Relaxed structures: Pm-3m TbMg(100) on Fm-3m TaN(100)

5 cells of TbMg(100) on 8 of TaN(100), with [02-1] along [001]; the film is strained by +3.6% and +3.6% in the plane and −4.0% along its normal. The learned potential PET-MAD placed the film on the substrate, for up to three pairs of terminations. DFT then relaxed up to 6 Å on each side of the interface, with the rest of the substrate held and the rest of the film rigid, and the same atoms of each slab alone.

The interface (20 Mg, 48 N, 48 Ta and 20 Tb atoms), relaxed in r2SCAN+rVV10:
136
Lattice="6.2063 6.2063 0 -6.2063 6.2063 0 0 0 40.32" pbc="T T F"
N -0.277 3.003 6.838
N 2.826 3.003 6.838
N -3.381 6.106 6.838
N -0.277 6.106 6.838
N 2.826 6.106 6.838
N 5.929 6.106 6.838
N -0.277 9.209 6.838
N 2.826 9.209 6.838
Ta 1.272 1.448 7.2
Ta -1.831 4.551 7.2
Ta 1.272 4.551 7.2
Ta 4.376 4.551 7.2
Ta -1.831 7.654 7.2
Ta 1.272 7.654 7.2
Ta 4.376 7.654 7.2
Ta 1.272 10.757 7.2
Ta -0.238 3.025 9.125
Ta 2.865 3.025 9.125
Ta -3.341 6.128 9.125
Ta -0.238 6.128 9.125
Ta 2.865 6.128 9.125
Ta 5.969 6.128 9.125
Ta -0.238 9.231 9.125
Ta 2.865 9.231 9.125
N 1.314 1.476 9.376
N -1.789 4.58 9.376
N 1.314 4.58 9.376
N 4.418 4.579 9.376
N -1.789 7.683 9.376
N 1.314 7.683 9.376
N 4.418 7.683 9.376
N 1.314 10.786 9.376
N -0.301 3.011 11.38
N 2.802 3.011 11.38
N -3.404 6.114 11.38
N -0.301 6.114 11.38
N 2.802 6.114 11.38
N 5.905 6.114 11.38
N -0.301 9.217 11.38
N 2.802 9.217 11.38
Ta 1.259 1.462 11.591
Ta -1.844 4.565 11.591
Ta 1.259 4.565 11.591
Ta 4.362 4.565 11.591
Ta -1.844 7.668 11.591
Ta 1.259 7.668 11.591
Ta 4.362 7.668 11.591
Ta 1.259 10.771 11.591
Ta 3.061 3.115 13.548
Ta 3.073 9.326 13.55
Ta -0.014 2.951 13.559
Ta -3.136 6.073 13.563
Ta 3.083 6.078 13.56
Ta -0.029 6.202 13.565
Ta -0.017 9.167 13.556
Ta -0.017 12.383 13.566
N -1.529 4.585 13.829
N 1.447 4.592 13.845
N -1.659 7.696 13.789
N 1.583 7.684 13.826
N 4.562 7.694 13.802
N -1.536 10.784 13.842
N -4.643 7.674 13.864
N 1.454 10.792 13.879
N 2.946 3.087 15.764
N 3.07 6.078 15.834
N -0.143 6.185 15.839
N -0.066 9.186 15.814
N 2.993 9.262 15.787
N -0.068 2.964 15.857
N -3.166 6.117 15.861
N 6.081 6.164 15.913
Ta -1.65 4.507 16.011
Ta 1.514 7.701 16.01
Ta 4.49 7.725 16.023
Ta -1.729 7.76 15.998
Ta -1.64 10.695 16.029
Ta 1.455 4.586 16.076
Ta -4.682 7.684 16.077
Ta 1.441 10.79 16.1
Ta 0.046 5.986 17.98
Ta 2.845 6.218 18.02
Ta -3.187 9.216 18.005
Ta -0.029 9.326 18.031
Ta 2.888 9.303 18.007
Ta 0.02 3.198 18.057
Ta -3.238 5.962 18.086
N -1.589 7.616 18.075
N 4.587 7.738 18.125
Ta 0.022 12.242 18.115
N 4.511 4.659 18.203
N -1.628 4.548 18.288
N -4.721 7.675 18.299
N 1.355 7.709 18.325
N 1.586 4.578 18.529
N 1.471 10.721 18.731
Tb -1.194 7.456 20.338
Tb -1.709 1.992 20.432
Tb 3.874 4.665 20.494
Tb -4.524 7.778 20.654
Tb 1.187 10.334 20.922
Mg 0.581 4.288 22.184
Mg 1.918 7.407 22.36
Mg -2.67 5.395 22.485
Mg 5.753 6.265 22.721
Mg -1.555 8.994 22.919
Tb -1.694 2.712 24.205
Tb 3.19 5.212 24.333
Tb -4.221 7.766 24.255
Tb -0.367 6.432 24.431
Tb 1.005 10.113 24.363
Mg 0.828 3.961 26.135
Mg -2.895 5.202 26.135
Mg 5.793 6.443 26.135
Mg 2.07 7.684 26.135
Mg -1.654 8.926 26.135
Tb -1.654 2.719 27.954
Tb 3.311 5.202 27.954
Tb -0.413 6.443 27.954
Tb -4.137 7.684 27.954
Tb 0.828 10.167 27.954
Mg 0.83 3.96 29.752
Mg -2.894 5.201 29.752
Mg 5.795 6.443 29.752
Mg 2.071 7.684 29.752
Mg -1.653 8.925 29.752
Tb -1.655 2.717 31.593
Tb 3.31 5.2 31.593
Tb -0.414 6.441 31.593
Tb -4.137 7.682 31.593
Tb 0.828 10.165 31.593
Mg 0.83 3.956 33.435
Mg -2.893 5.197 33.435
Mg 5.795 6.438 33.435
Mg 2.072 7.679 33.435
Mg -1.652 8.921 33.435

The strained slab of Pm-3m TbMg(100) alone (20 Mg and 20 Tb atoms), relaxed in r2SCAN+rVV10:
40
Lattice="6.2063 6.2063 0 -6.2063 6.2063 0 0 0 25.92" pbc="T T F"
Tb -1.774 2.7 6.684
Tb 3.193 5.18 6.684
Tb -0.532 6.422 6.684
Tb -4.256 7.663 6.683
Tb 0.708 10.146 6.685
Mg 0.71 3.939 8.403
Mg -3.015 5.182 8.405
Mg 5.674 6.423 8.405
Mg 1.951 7.662 8.404
Mg -1.774 8.902 8.405
Tb -1.773 2.699 10.191
Tb 3.191 5.179 10.191
Tb -0.532 6.42 10.192
Tb -4.257 7.663 10.192
Tb 0.709 10.146 10.191
Mg 0.709 3.939 12.01
Mg -3.015 5.18 12.01
Mg 5.674 6.421 12.01
Mg 1.95 7.662 12.01
Mg -1.774 8.904 12.01
Tb -1.774 2.697 13.829
Tb 3.191 5.18 13.829
Tb -0.532 6.421 13.829
Tb -4.256 7.662 13.829
Tb 0.709 10.145 13.829
Mg 0.71 3.938 15.626
Mg -3.014 5.179 15.626
Mg 5.675 6.421 15.626
Mg 1.951 7.662 15.626
Mg -1.772 8.903 15.626
Tb -1.775 2.695 17.468
Tb 3.191 5.178 17.468
Tb -0.533 6.419 17.468
Tb -4.257 7.66 17.468
Tb 0.708 10.143 17.468
Mg 0.711 3.934 19.31
Mg -3.013 5.175 19.31
Mg 5.676 6.416 19.31
Mg 1.952 7.658 19.31
Mg -1.772 8.899 19.31

The interface (20 Mg, 48 N, 48 Ta and 20 Tb atoms), relaxed in r2SCAN+rVV10:
136
Lattice="6.2063 6.2063 0 -6.2063 6.2063 0 0 0 40.32" pbc="T T F"
N -0.277 3.003 7.233
N 2.826 3.003 7.233
N -3.381 6.106 7.233
N -0.277 6.106 7.233
N 2.826 6.106 7.233
N 5.929 6.106 7.233
N -0.277 9.209 7.233
N 2.826 9.209 7.233
Ta 1.272 1.448 7.594
Ta -1.831 4.551 7.594
Ta 1.272 4.551 7.594
Ta 4.376 4.551 7.594
Ta -1.831 7.654 7.594
Ta 1.272 7.654 7.594
Ta 4.376 7.654 7.594
Ta 1.272 10.757 7.594
Ta -0.238 3.025 9.519
Ta 2.865 3.025 9.519
Ta -3.341 6.128 9.519
Ta -0.238 6.128 9.519
Ta 2.865 6.128 9.519
Ta 5.969 6.128 9.519
Ta -0.238 9.231 9.519
Ta 2.865 9.231 9.519
N 1.314 1.476 9.77
N -1.789 4.58 9.77
N 1.314 4.58 9.77
N 4.418 4.579 9.77
N -1.789 7.683 9.77
N 1.314 7.683 9.77
N 4.418 7.683 9.77
N 1.314 10.786 9.77
N -0.301 3.011 11.774
N 2.802 3.011 11.774
N -3.404 6.114 11.774
N -0.301 6.114 11.774
N 2.802 6.114 11.774
N 5.905 6.114 11.774
N -0.301 9.217 11.774
N 2.802 9.217 11.774
Ta 1.259 1.462 11.985
Ta -1.844 4.565 11.985
Ta 1.259 4.565 11.985
Ta 4.362 4.565 11.985
Ta -1.844 7.668 11.985
Ta 1.259 7.668 11.985
Ta 4.362 7.668 11.985
Ta 1.259 10.771 11.985
Ta -0.039 2.928 13.951
Ta 3.004 3.075 13.965
Ta -3.152 6.131 13.978
Ta 3.044 6.074 13.966
Ta -0.125 6.224 13.971
Ta 6.105 6.183 13.976
Ta -0.042 9.233 13.959
Ta 2.975 9.321 13.982
N -1.564 4.556 14.125
N 1.395 4.596 14.159
N -4.683 7.653 14.238
N 1.512 7.67 14.208
N 4.502 7.706 14.18
N -1.601 10.773 14.241
N -1.667 7.748 14.273
N 1.428 10.848 14.251
N -0.048 2.975 16.168
N -3.202 6.093 16.231
N 3.062 6.056 16.204
N -0.207 6.164 16.196
N -0.052 9.153 16.184
N 2.862 9.31 16.214
N 2.956 3.091 16.308
Ta -1.645 4.481 16.261
Ta 1.358 4.647 16.343
N 6.009 6.191 16.297
Ta 1.48 7.612 16.42
Ta 4.452 7.773 16.37
Ta 1.465 1.47 16.492
Ta -1.699 7.762 16.506
Ta -1.603 10.7 16.47
Ta 1.29 10.812 16.478
Ta -0.187 3.064 18.352
N -1.71 4.625 18.378
Ta -3.18 6.161 18.443
Ta 2.88 6.218 18.395
Ta -0.106 6.268 18.399
Ta 2.979 9.181 18.413
Ta 0.143 0.227 18.54
N 1.435 4.595 18.455
N 4.398 4.596 18.536
N 4.546 7.611 18.53
Ta -0.231 9.342 18.459
N 1.353 7.818 18.621
Ta 2.686 2.761 18.65
N 1.437 10.818 18.657
N -1.683 7.758 18.783
N -4.111 7.14 19.959
Mg -1.551 4.473 20.526
Mg 1.24 4.879 20.56
Mg 4.543 7.508 20.638
Mg 4.345 4.464 20.673
Mg 1.359 7.934 20.727
Tb -4.836 4.956 20.991
Tb -1.824 7.464 21.167
Tb 1.162 2.116 21.659
Tb 2.729 6.155 22.813
Tb -2.708 3.112 22.863
Mg 0.63 8.472 23.647
Mg -0.026 4.792 23.729
Mg -3.578 6.061 23.935
Mg -2.318 9.559 23.914
Mg -0.776 0.787 23.96
Tb 1.376 2.197 25.888
Tb -2.347 3.438 25.888
Tb 2.618 5.921 25.888
Tb -1.106 7.162 25.888
Tb 0.135 10.886 25.888
Mg 0.135 4.679 27.707
Mg -3.589 5.921 27.707
Mg 5.1 7.162 27.707
Mg 1.376 8.403 27.707
Mg -2.347 9.644 27.707
Tb 1.374 2.199 29.536
Tb -2.349 3.44 29.536
Tb 2.616 5.923 29.536
Tb -1.108 7.164 29.536
Tb 0.133 10.888 29.536
Mg 0.137 4.682 31.361
Mg -3.587 5.923 31.361
Mg 5.102 7.165 31.361
Mg 1.378 8.406 31.361
Mg -2.346 9.647 31.361
Tb 1.376 2.196 33.101
Tb -2.347 3.438 33.101
Tb 2.618 5.92 33.101
Tb -1.106 7.161 33.101
Tb 0.135 10.885 33.101

The strained slab of Pm-3m TbMg(100) alone (20 Mg and 20 Tb atoms), relaxed in r2SCAN+rVV10:
40
Lattice="6.2063 6.2063 0 -6.2063 6.2063 0 0 0 25.92" pbc="T T F"
Mg 0.204 4.592 6.589
Mg -3.52 5.833 6.589
Mg 5.169 7.075 6.589
Mg 1.445 8.316 6.589
Mg -2.279 9.557 6.589
Tb 1.445 2.11 8.49
Tb -2.279 3.351 8.49
Tb 2.686 5.834 8.49
Tb -1.038 7.075 8.49
Tb 0.204 10.799 8.49
Mg 0.203 4.593 10.308
Mg -3.521 5.834 10.308
Mg 5.168 7.075 10.308
Mg 1.445 8.316 10.308
Mg -2.279 9.558 10.308
Tb 1.444 2.111 12.094
Tb -2.279 3.352 12.094
Tb 2.686 5.834 12.094
Tb -1.038 7.075 12.094
Tb 0.203 10.799 12.094
Mg 0.203 4.593 13.913
Mg -3.521 5.834 13.913
Mg 5.168 7.075 13.913
Mg 1.444 8.317 13.913
Mg -2.279 9.558 13.913
Tb 1.442 2.112 15.742
Tb -2.281 3.354 15.742
Tb 2.683 5.836 15.742
Tb -1.04 7.077 15.742
Tb 0.201 10.801 15.742
Mg 0.205 4.596 17.567
Mg -3.519 5.837 17.567
Mg 5.17 7.078 17.567
Mg 1.446 8.319 17.567
Mg -2.278 9.561 17.567
Tb 1.444 2.11 19.308
Tb -2.279 3.351 19.308
Tb 2.685 5.834 19.308
Tb -1.038 7.075 19.308
Tb 0.203 10.799 19.308
